Relaxed structures: MgS0.5625Se0.3125Te0.125/Cd0.125Mg0.875Se on InP(110)

Each layer is strained to the substrate's lattice, and an alloy is one quasirandom cell.

Bulk MgS0.5625Se0.3125Te0.125, strained in its (110) plane (16 Mg, 9 S, 5 Se and 2 Te atoms), relaxed in r2SCAN+rVV10:
32
Lattice="8.3226 0 0 0 11.77 0 0 0 8.1905" pbc="T T T"
Mg 4.221 5.689 0.912
Mg 8.32 0.026 1.021
Se 2.005 4.38 0.987
S 6.282 4.372 0.99
Mg 8.211 5.91 1.02
S 2.031 10.359 0.99
S 6.295 10.363 0.998
Mg 4.163 11.683 0.966
Mg 1.906 8.829 2.9
Se 4.195 1.478 3.022
S 8.286 1.488 3.025
Mg 6.304 2.951 2.984
Te 4.206 7.374 3.045
S 8.269 7.361 3.04
Mg 2.017 2.876 3.067
Mg 6.412 9.001 3.071
Mg 8.149 0.194 5.122
Se 6.306 4.354 5.147
Mg 8.32 5.982 5.13
Te 2.036 10.366 5.149
S 6.292 10.363 5.148
Mg 4.336 0.082 5.176
Se 2.019 4.362 5.153
Mg 4.163 5.75 5.231
S 4.204 1.468 7.214
S 8.287 1.476 7.214
Mg 2.073 2.773 7.169
Se 4.224 7.385 7.194
S 8.288 7.362 7.204
Mg 6.348 8.902 7.174
Mg 6.261 2.868 7.251
Mg 2.022 8.721 7.336

A superlattice of the two layers (4 Cd, 60 Mg, 18 S, 42 Se and 4 Te atoms), relaxed in r2SCAN:
128
Lattice="8.3226 0 0 0 11.77 0 0 0 33.4174" pbc="T T T"
Mg 4.237 5.723 0.847
S 6.285 4.379 0.945
S 2.042 10.341 0.928
S 6.289 10.326 1.042
Mg 4.172 11.63 1.026
Se 2.028 4.439 1.067
Mg 8.223 5.903 1.077
Mg 8.318 11.738 1.053
Mg 1.906 8.813 2.835
Mg 6.305 2.952 2.949
Se 4.2 1.471 3.035
S 8.278 1.471 3.025
Te 4.212 7.369 3.012
Mg 2.013 2.843 3.071
S 8.267 7.365 3.075
Mg 6.409 8.996 3.108
Mg 8.157 0.184 5.128
Se 6.306 4.348 5.125
Mg 8.321 5.98 5.146
Te 2.041 10.347 5.106
Mg 4.334 0.08 5.189
Se 2.019 4.35 5.154
Mg 4.163 5.75 5.208
S 6.29 10.365 5.171
S 4.201 1.465 7.223
S 8.286 1.472 7.209
Mg 2.066 2.771 7.18
Mg 6.263 2.867 7.238
Se 4.209 7.365 7.193
S 8.281 7.364 7.208
Mg 6.322 8.889 7.176
Mg 2.015 8.723 7.315
Mg 4.229 5.684 9.121
Mg 8.316 0.006 9.185
Se 2.018 4.369 9.19
S 6.293 4.367 9.173
Mg 8.232 5.9 9.201
S 2.034 10.352 9.165
S 6.29 10.354 9.177
Mg 4.168 11.671 9.158
Mg 1.905 8.841 11.086
Se 4.197 1.46 11.221
S 8.282 1.463 11.197
Mg 6.307 2.938 11.163
S 8.269 7.37 11.211
Mg 6.406 9.008 11.246
Mg 2.011 2.845 11.254
Te 4.202 7.373 11.261
Mg 8.155 0.194 13.309
Se 2.015 4.357 13.331
Se 6.305 4.357 13.312
Mg 8.32 5.979 13.286
S 6.293 10.365 13.319
Mg 4.333 0.078 13.388
Mg 4.16 5.736 13.449
Te 2.035 10.359 13.357
S 8.289 1.55 15.346
Mg 6.313 8.83 15.276
S 4.191 1.505 15.401
Mg 2.077 2.823 15.382
Mg 6.242 2.893 15.424
Se 4.203 7.33 15.442
S 8.284 7.329 15.356
Mg 2.015 8.668 15.506
Cd 8.32 0.045 17.42
Mg 4.168 0.061 17.399
Se 2.066 4.388 17.428
Mg 8.311 5.907 17.383
Se 6.189 10.261 17.405
Se 6.252 4.39 17.498
Mg 4.166 5.861 17.521
Se 2.137 10.266 17.507
Se 0 7.351 19.527
Mg 6.242 8.842 19.549
Se 0.004 1.503 19.635
Se 4.161 1.461 19.562
Mg 2.089 2.973 19.565
Mg 6.236 2.964 19.619
Se 4.165 7.353 19.604
Mg 2.084 8.838 19.625
Se 2.084 4.476 21.634
Mg 4.169 0.003 21.684
Se 6.241 4.426 21.723
Mg 4.176 5.923 21.718
Mg 8.31 5.931 21.678
Se 2.085 10.288 21.734
Se 6.242 10.269 21.683
Mg 8.319 11.757 21.696
Se 4.225 1.416 23.826
Se 8.268 1.463 23.78
Cd 2.098 2.984 23.821
Mg 6.234 2.99 23.844
Se 4.164 7.345 23.841
Se 8.321 7.347 23.827
Mg 2.083 8.83 23.843
Mg 6.24 8.837 23.82
Mg 4.166 0.02 25.974
Cd 8.314 0.014 25.987
Se 6.244 4.41 25.978
Se 2.08 4.458 26.018
Mg 4.175 5.914 25.967
Mg 8.31 5.922 25.971
Se 2.136 10.245 25.976
Se 6.183 10.228 25.974
Se 4.165 1.472 28.092
Mg 2.091 2.971 28.101
Mg 6.231 2.985 28.116
Se 4.167 7.351 28.083
Se 8.318 7.352 28.108
Mg 2.084 8.828 28.107
Mg 6.24 8.833 28.118
Se 8.319 1.515 28.167
Mg 4.171 0.005 30.2
Se 2.084 4.471 30.176
Mg 4.175 5.938 30.205
Se 2.086 10.287 30.217
Se 6.238 10.267 30.243
Mg 8.314 11.752 30.216
Se 6.237 4.422 30.25
Mg 8.307 5.933 30.252
Se 8.255 1.383 32.346
Cd 2.075 2.916 32.323
Se 4.171 7.391 32.311
Se 4.233 1.383 32.358
Mg 6.258 2.959 32.362
Se 8.313 7.381 32.391
Mg 2.074 8.882 32.367
Mg 6.25 8.902 32.431
